Relaxed structures from a DFT study of interstitial Cu at the As core of the 90° Shockley partial in GaAs (F-43m)

They can include metastable forms and reference structures, such as a clean host or a free molecule. Learned potentials proposed many of the starting structures, and made any amorphous part.

The defect in the dipole's cell (As288CuGa288, charge -1), relaxed in r2SCAN:
577
Lattice="19.6274 -19.6999 0.0151 21.968 19.6999 -0.0305 0 0 16.0337" pbc="T T T"
Ga 22.716 -15.995 0.009
As 22.62 -13.537 0.007
As 10.97 -10.281 0.009
As 17.959 -10.268 0.006
As 24.882 -10.227 0.003
Ga 20.281 -9.444 0.006
As 20.321 -6.986 0.01
As 27.217 -6.971 0.006
Ga 15.7 -6.155 0
Ga 22.639 -6.156 0.009
Ga 29.525 -6.179 0.02
Ga 8.6 -6.117 0.013
As 36.295 -3.864 0.023
As 8.511 -3.66 0.015
As 15.829 -3.697 -0.002
As 22.755 -3.699 0.013
As 29.614 -3.721 0.035
Ga 3.822 -2.862 0.01
Ga 18.188 -2.881 0.006
Ga 25.07 -2.861 0.011
As 38.317 -0.456 -0.006
As 18.518 -0.436 0.006
As 25.327 -0.406 0.016
Ga 1.127 0.413 0.021
Ga 20.835 0.413 -0.004
Ga 27.63 0.463 0.009
As 35.398 2.755 -0.016
As 21.122 2.862 0.004
As 28.061 2.884 0.013
As 14.35 2.997 -0.006
Ga 16.633 3.742 0.004
Ga 23.447 3.707 0.008
As 30.554 6.119 0.022
As 16.706 6.176 0.006
As 23.569 6.162 0.002
Ga 32.911 6.919 -0.018
Ga 19.001 6.978 0
Ga 25.894 6.988 0.006
As 12.133 9.419 -0.014
As 19.028 9.421 0.001
As 25.94 9.447 -0.004
Ga 14.434 10.202 0.02
Ga 21.322 10.258 -0.008
Ga 28.265 10.273 0.005
As 21.292 12.71 -0.014
As 28.248 12.734 -0.011
Ga 16.719 13.414 0.005
Ga 23.59 13.543 -0.016
As 23.49 15.997 -0.026
Ga 18.891 16.779 -0.01
As 3.466 -0.412 0.077
Ga 7.914 0.401 0.055
Ga 30.457 3.638 0.061
As 14.42 12.636 0.055
Ga 31.935 -2.998 0.202
Ga 13.882 0.615 0.274
As 32.475 -0.621 0.685
Ga 11.639 0.61 1.306
As 34.761 -0.655 1.786
Ga 12.181 -6.059 1.94
As 12.244 -3.575 1.851
As 10.96 2.931 1.897
Ga 8.699 7.019 1.947
As 16.967 -16.832 2
Ga 19.271 -15.992 2.009
As 19.16 -13.539 2.007
As 26.042 -13.501 1.989
Ga 14.454 -12.765 2.008
Ga 21.467 -12.717 2.008
As 14.458 -10.279 2.004
As 21.437 -10.262 2.008
As 28.306 -10.25 1.992
Ga 30.617 -9.5 2.003
Ga 9.814 -9.4 2.019
Ga 16.793 -9.447 2.013
Ga 23.74 -9.43 2.01
As 30.617 -7.074 2.01
As 16.837 -6.977 2.02
As 23.774 -6.978 2.011
As 9.832 -6.905 2.01
Ga 19.174 -6.163 2.017
Ga 26.081 -6.165 2.007
As 5.036 -3.663 2.022
As 19.299 -3.703 2.026
As 26.174 -3.709 2.007
Ga 35.146 -3.063 2.014
Ga 21.634 -2.867 2.018
Ga 28.48 -2.913 2.016
Ga 14.685 -2.818 1.982
As 28.746 -0.453 1.956
As 21.899 -0.415 2.028
Ga 17.491 0.4 2.039
Ga 24.221 0.438 2.013
Ga 39.341 0.423 1.999
As 4.234 2.874 1.998
As 17.704 2.856 2.009
As 24.585 2.881 2.018
Ga 34.128 3.543 1.984
Ga 20.004 3.687 2.013
Ga 26.946 3.707 2.039
Ga 6.487 3.758 1.96
Ga 13.202 3.819 1.971
As 20.121 6.141 2.006
As 34.084 6.051 1.981
As 13.263 6.238 2.002
As 27.058 6.167 2.016
Ga 15.57 6.976 2.01
Ga 22.426 6.984 2.007
Ga 29.411 6.96 2.036
As 15.584 9.409 2.02
As 22.472 9.441 2
As 29.452 9.443 2.008
Ga 17.881 10.212 2.013
Ga 24.783 10.277 2
As 17.859 12.65 2.017
As 24.767 12.736 1.992
Ga 20.135 13.509 1.997
Ga 27.083 13.578 1.996
As 20.043 15.959 1.99
Ga 22.313 16.81 1.984
As 22.014 19.268 1.999
Ga 32.913 -6.317 2.107
Ga 7.356 -2.789 2.061
As 15.202 -0.407 2.064
Ga 4.662 0.428 2.064
As 31.662 2.78 2.075
As 32.89 -3.897 2.221
As 7.044 -0.334 2.202
Ga 31.023 0.392 2.368
As 11.751 -0.365 3.633
Ga 11.195 -2.755 3.912
As 38.128 -0.44 3.921
Ga 27.651 0.402 3.941
Ga 35.745 0.389 3.852
Ga 9.85 3.807 3.926
As 9.84 6.239 3.944
As 20.434 -16.825 4.014
Ga 22.725 -15.993 4.019
As 15.668 -13.554 4.008
As 22.614 -13.542 4.014
Ga 17.991 -12.726 4.011
Ga 24.905 -12.717 4.009
As 10.978 -10.27 4.018
As 17.969 -10.266 4.012
As 24.865 -10.271 4.011
Ga 27.161 -9.47 4.002
Ga 13.302 -9.398 4
Ga 20.288 -9.445 4.013
As 20.331 -6.988 4.015
As 27.165 -7.036 4.012
As 13.324 -6.908 3.981
Ga 29.476 -6.321 4.013
Ga 22.645 -6.155 4.014
Ga 15.681 -6.119 4.023
Ga 8.679 -6.003 4.021
As 29.469 -3.906 4.004
As 36.274 -3.796 4.031
As 15.776 -3.652 4.036
As 22.766 -3.7 4.014
As 8.708 -3.495 4.027
Ga 3.803 -2.871 4.017
Ga 18.157 -2.86 4.029
Ga 25.081 -2.869 4.011
As 3.471 -0.417 4.022
As 25.339 -0.416 4.002
Ga 1.16 0.424 4.006
As 28.127 2.836 4.029
As 35.408 2.834 3.971
As 14.271 2.866 3.96
As 21.128 2.864 4.02
As 7.567 3.002 3.991
Ga 16.568 3.671 4.005
Ga 23.452 3.712 4.019
Ga 37.742 3.686 3.967
As 16.675 6.124 4.01
As 23.579 6.171 4.011
Ga 18.976 6.943 4.01
Ga 32.931 6.934 3.994
Ga 12.132 7.021 4.006
Ga 25.905 7.008 4.013
As 12.129 9.447 4.012
As 19.019 9.39 4.009
As 25.963 9.473 4.002
Ga 14.445 10.181 4.035
Ga 21.311 10.242 4.004
Ga 28.295 10.315 4.002
As 21.288 12.695 3.999
As 28.309 12.796 3.993
Ga 16.709 13.458 4.017
Ga 23.584 13.533 3.994
As 23.481 15.985 3.988
Ga 18.881 16.807 3.978
As 18.491 -0.415 4.097
Ga 14.046 0.391 4.051
Ga 20.827 0.415 4.062
Ga 30.556 3.608 4.095
As 30.582 6.099 4.053
As 14.439 12.605 4.071
Ga 31.691 -3.045 4.204
Ga 8.078 0.615 4.288
As 31.161 -0.635 4.704
Ga 10.312 0.603 5.329
As 28.883 -0.605 5.795
As 34.822 -0.488 5.887
Ga 39.278 0.412 5.931
As 10.932 2.929 5.909
As 16.954 -16.834 6.009
Ga 19.265 -16.001 6.018
As 19.156 -13.544 6.02
As 26.039 -13.497 6.028
Ga 14.502 -12.712 6.012
Ga 21.464 -12.724 6.021
As 21.432 -10.267 6.021
As 28.309 -10.251 6.007
As 14.483 -10.242 6.002
Ga 30.612 -9.473 6.034
Ga 9.816 -9.396 6.021
Ga 16.815 -9.43 6.015
Ga 23.734 -9.439 6.015
As 16.858 -6.971 6.012
As 23.764 -6.989 6.02
As 30.61 -7.043 6.042
As 9.831 -6.904 6.024
Ga 19.193 -6.158 6.019
Ga 26.07 -6.191 6.019
Ga 12.178 -6.058 6.006
As 5.015 -3.691 6.011
As 19.323 -3.703 6.018
As 26.143 -3.744 6.023
As 12.231 -3.571 6.006
Ga 28.446 -3.01 5.996
Ga 35.101 -2.955 5.998
Ga 21.661 -2.867 6.024
Ga 7.32 -2.809 6.013
As 21.984 -0.42 6.036
Ga 24.306 0.437 6.026
As 4.229 2.881 6.014
As 17.675 2.855 6.019
As 24.603 2.885 6.018
Ga 13.222 3.716 5.975
Ga 19.99 3.678 6.015
Ga 26.96 3.703 6.004
Ga 34.23 3.675 6.014
Ga 6.492 3.762 6.021
As 20.113 6.133 6.014
As 34.148 6.142 5.997
As 13.248 6.165 5.996
As 27.064 6.167 6.011
Ga 15.552 6.942 6.016
Ga 8.704 7.01 5.967
Ga 22.419 6.977 6.009
Ga 29.408 6.986 6.024
As 15.582 9.378 6.031
As 22.469 9.433 6.007
As 29.45 9.461 6.008
Ga 17.876 10.201 6.009
Ga 24.779 10.268 6.003
As 17.861 12.643 6.003
As 24.76 12.723 5.996
Ga 20.133 13.519 5.997
Ga 27.072 13.558 5.989
As 20.036 15.976 5.983
Ga 22.311 16.825 5.987
As 22.004 19.284 5.968
Ga 32.913 -6.295 6.076
As 32.884 -3.863 6.136
Ga 14.64 -2.788 6.062
As 6.766 -0.399 6.095
Ga 4.49 0.42 6.057
Ga 17.3 0.411 6.089
As 31.899 2.816 6.105
As 14.912 -0.337 6.207
Ga 32.581 0.425 6.372
As 10.204 -0.387 7.636
Ga 10.822 -2.775 7.913
Ga 35.946 0.369 7.861
Ga 9.865 3.777 7.93
As 20.425 -16.826 8.027
Ga 22.716 -15.994 8.029
As 15.672 -13.543 8.022
As 22.619 -13.536 8.027
Ga 17.993 -12.717 8.027
Ga 24.901 -12.672 8.02
As 10.98 -10.256 8.03
As 17.969 -10.256 8.026
As 24.88 -10.228 8.022
Ga 13.315 -9.422 8.012
Ga 20.29 -9.436 8.026
Ga 27.184 -9.424 8.011
As 20.333 -6.977 8.029
As 27.212 -6.976 8.026
As 13.358 -6.949 7.99
Ga 29.518 -6.184 8.046
Ga 8.602 -6.115 8.03
Ga 15.707 -6.146 8.02
Ga 22.652 -6.15 8.029
As 36.262 -3.815 7.976
As 8.513 -3.658 8.034
As 15.835 -3.69 8.017
As 22.781 -3.69 8.032
As 29.578 -3.727 8.041
Ga 3.827 -2.86 8.027
Ga 18.195 -2.875 8.026
Ga 25.105 -2.856 8.03
As 18.526 -0.431 8.026
As 25.516 -0.413 7.967
As 38.25 -0.447 7.96
Ga 1.132 0.417 8.035
Ga 20.847 0.413 8.015
Ga 27.918 0.427 7.958
As 35.433 2.808 8.003
As 7.623 2.883 8.001
As 21.123 2.863 8.018
As 28.17 2.873 7.983
As 14.346 2.998 8.012
Ga 30.574 3.645 8.047
Ga 16.628 3.744 8.024
Ga 23.448 3.708 8.012
Ga 37.745 3.695 7.999
As 30.587 6.128 8.014
As 9.834 6.212 7.967
As 16.704 6.176 8.026
As 23.569 6.163 8.014
Ga 12.131 6.99 7.999
Ga 18.998 6.976 8.016
Ga 25.894 6.989 8.008
Ga 32.935 6.953 8.003
As 12.129 9.423 8.014
As 19.031 9.417 8.014
As 25.942 9.448 8.008
Ga 14.438 10.184 8.03
Ga 21.322 10.259 8.009
Ga 28.264 10.283 8.006
As 21.296 12.711 8.002
As 28.248 12.741 8
Ga 16.707 13.445 7.993
Ga 23.594 13.546 8
As 23.496 15.999 7.99
Ga 18.875 16.789 7.984
As 3.47 -0.41 8.093
Ga 7.917 0.402 8.075
As 14.427 12.613 8.054
Ga 31.9 -3.018 8.196
Ga 13.877 0.616 8.295
As 32.461 -0.62 8.621
Ga 11.637 0.611 9.327
As 34.759 -0.65 9.725
As 12.245 -3.573 9.87
As 10.958 2.932 9.916
As 16.966 -16.834 10.027
Ga 19.27 -15.992 10.034
As 19.161 -13.539 10.03
As 26.042 -13.497 10.009
Ga 14.46 -12.759 10.028
Ga 21.468 -12.714 10.03
As 14.464 -10.273 10.024
As 21.442 -10.258 10.029
As 28.305 -10.242 10.014
Ga 30.61 -9.481 10.031
Ga 9.818 -9.393 10.039
Ga 16.798 -9.442 10.032
Ga 23.746 -9.423 10.031
As 16.844 -6.973 10.039
As 23.786 -6.97 10.032
As 30.61 -7.05 10.045
As 9.833 -6.9 10.03
Ga 19.183 -6.158 10.035
Ga 12.183 -6.056 9.96
Ga 26.094 -6.15 10.031
As 5.036 -3.664 10.041
As 19.315 -3.698 10.042
As 26.205 -3.692 10.036
Ga 35.135 -3.071 9.991
Ga 21.655 -2.862 10.033
Ga 14.686 -2.816 10
As 21.967 -0.413 10.015
As 28.842 -0.434 10.039
Ga 24.322 0.428 9.971
Ga 39.309 0.416 9.976
As 4.235 2.876 10.017
As 17.704 2.859 10.025
As 24.606 2.879 10.002
Ga 34.13 3.554 10.007
Ga 20.005 3.69 10.025
Ga 26.965 3.694 9.995
Ga 6.487 3.761 9.98
Ga 13.201 3.82 9.99
As 20.122 6.143 10.021
As 34.093 6.061 10.001
As 13.263 6.239 10.022
As 27.066 6.161 10.002
Ga 8.699 7.024 9.968
Ga 15.569 6.978 10.03
Ga 22.426 6.985 10.019
Ga 29.406 6.992 10.007
As 15.583 9.411 10.04
As 22.472 9.442 10.015
As 29.45 9.466 10.006
Ga 17.878 10.215 10.015
Ga 24.784 10.277 10.012
As 17.855 12.654 10.001
As 24.767 12.736 10.008
Ga 20.131 13.513 10.004
Ga 27.083 13.577 10.012
As 20.034 15.963 9.985
Ga 22.306 16.813 9.989
As 21.992 19.269 9.992
Ga 32.921 -6.341 10.094
Ga 28.518 -2.889 10.056
Ga 7.355 -2.789 10.08
As 15.203 -0.405 10.081
Ga 4.661 0.428 10.083
Ga 17.491 0.402 10.054
As 31.667 2.841 10.102
As 32.902 -3.935 10.182
As 7.043 -0.334 10.22
Ga 31.117 0.451 10.354
As 11.75 -0.364 11.652
Ga 11.194 -2.754 11.93
As 38.14 -0.452 11.913
Ga 35.73 0.319 11.877
Ga 9.851 3.809 11.944
As 20.436 -16.826 12.033
Ga 22.727 -15.989 12.038
As 15.649 -13.582 12.028
As 22.62 -13.536 12.033
Ga 17.976 -12.74 12.033
Ga 24.912 -12.702 12.028
As 10.978 -10.275 12.038
As 17.963 -10.277 12.031
As 24.882 -10.25 12.031
Ga 13.299 -9.403 12.021
Ga 20.285 -9.448 12.032
Ga 27.179 -9.43 12.023
As 20.333 -6.989 12.033
As 27.203 -6.985 12.037
As 13.325 -6.911 12
Ga 22.65 -6.15 12.034
Ga 15.681 -6.121 12.04
Ga 8.678 -6.003 12.04
As 36.29 -3.834 11.999
As 22.781 -3.695 12.035
As 8.707 -3.495 12.046
Ga 3.795 -2.874 12.032
Ga 18.16 -2.859 12.04
Ga 25.102 -2.86 12.038
As 3.457 -0.419 12.033
As 25.354 -0.405 12.011
Ga 1.139 0.419 12.011
Ga 20.852 0.413 12.046
Ga 27.658 0.453 11.984
As 35.367 2.765 11.993
As 14.274 2.866 11.976
As 21.136 2.864 12.024
As 28.086 2.888 12.026
As 7.568 3.003 12.008
Ga 16.57 3.675 12.022
Ga 23.463 3.704 12.015
Ga 37.707 3.652 11.997
As 16.676 6.129 12.03
As 9.841 6.241 11.962
As 23.584 6.165 12.017
As 30.55 6.187 12.034
Ga 18.976 6.949 12.024
Ga 32.925 6.927 12.014
Ga 12.132 7.024 12.023
Ga 25.911 6.999 12.012
As 19.015 9.398 12.02
As 12.13 9.451 12.029
As 25.964 9.466 12.012
Ga 21.309 10.245 12.019
Ga 28.294 10.313 12.015
As 21.281 12.698 12.012
As 28.308 12.794 12.01
Ga 16.714 13.436 12.007
Ga 23.579 13.533 12.008
As 23.47 15.985 11.999
Ga 18.883 16.799 11.98
Ga 29.509 -6.207 12.051
As 29.573 -3.764 12.059
As 15.778 -3.653 12.051
As 18.508 -0.416 12.098
Ga 14.047 0.391 12.067
Ga 30.464 3.737 12.055
Ga 14.443 10.193 12.054
As 14.434 12.616 12.085
Ga 31.845 -2.944 12.165
As 32.341 -0.558 12.203
Ga 8.076 0.615 12.306
Ga 10.311 0.604 13.346
Ga 39.268 0.391 13.949
Ga 30.838 0.469 13.862
As 10.934 2.928 13.924
As 16.943 -16.852 14.028
Ga 19.255 -16.009 14.034
As 19.152 -13.551 14.037
As 26.043 -13.493 14.044
Ga 14.442 -12.781 14.029
Ga 21.462 -12.723 14.037
As 14.455 -10.292 14.018
As 21.436 -10.265 14.037
As 28.315 -10.242 14.023
Ga 16.791 -9.459 14.031
Ga 30.615 -9.457 14.045
Ga 9.814 -9.4 14.04
Ga 23.74 -9.427 14.031
As 16.845 -6.992 14.028
As 23.777 -6.974 14.039
As 9.83 -6.907 14.041
Ga 19.18 -6.17 14.033
Ga 26.085 -6.154 14.04
Ga 12.177 -6.061 14.023
As 5.009 -3.696 14.027
As 19.313 -3.712 14.031
As 12.231 -3.573 14.022
Ga 35.224 -3.054 14.035
Ga 21.649 -2.874 14.034
Ga 7.314 -2.81 14.029
As 35.136 -0.645 13.998
As 21.959 -0.425 14.04
As 28.641 -0.444 14.037
Ga 24.269 0.44 14.026
As 4.231 2.881 14.03
As 17.683 2.855 14.032
As 24.583 2.886 14.032
Ga 34.101 3.487 14.018
Ga 13.224 3.714 13.99
Ga 19.999 3.677 14.026
Ga 26.927 3.723 14.029
Ga 6.494 3.765 14.036
As 34.076 6.017 14.015
As 20.117 6.135 14.028
As 13.252 6.164 14.01
As 27.052 6.18 14.029
Ga 8.707 7.017 13.982
Ga 15.552 6.952 14.035
Ga 22.426 6.972 14.023
As 22.468 9.43 14.021
As 29.444 9.468 14.031
Ga 17.876 10.204 14.026
Ga 24.78 10.261 14.018
As 17.854 12.644 14.019
As 24.756 12.718 14.011
Ga 20.127 13.518 14.015
Ga 27.07 13.552 14.008
As 20.026 15.973 14.001
Ga 22.302 16.821 14.003
As 22 19.28 13.985
As 30.625 -7.025 14.056
Ga 32.923 -6.255 14.1
As 26.19 -3.699 14.053
Ga 28.505 -2.912 14.057
Ga 14.64 -2.789 14.076
As 6.758 -0.4 14.109
Ga 4.481 0.418 14.07
Ga 17.312 0.41 14.095
As 31.593 2.822 14.059
Ga 29.394 6.996 14.051
As 15.578 9.39 14.052
As 32.937 -3.829 14.157
As 14.921 -0.338 14.219
Cu 32.945 -0.239 14.514
As 10.203 -0.388 15.652
Ga 10.82 -2.777 15.928
Ga 9.866 3.777 15.944
As 20.425 -16.83 16.04
As 15.654 -13.563 16.036
Ga 17.979 -12.73 16.039
Ga 24.902 -12.671 16.035
Ga 13.303 -9.44 16.024
Ga 27.186 -9.42 16.026
As 13.352 -6.962 16.004
Ga 36.019 0.339 15.99
As 7.624 2.883 16.016
Ga 37.712 3.675 16.003
As 9.836 6.212 15.98
Ga 12.134 6.987 16.01
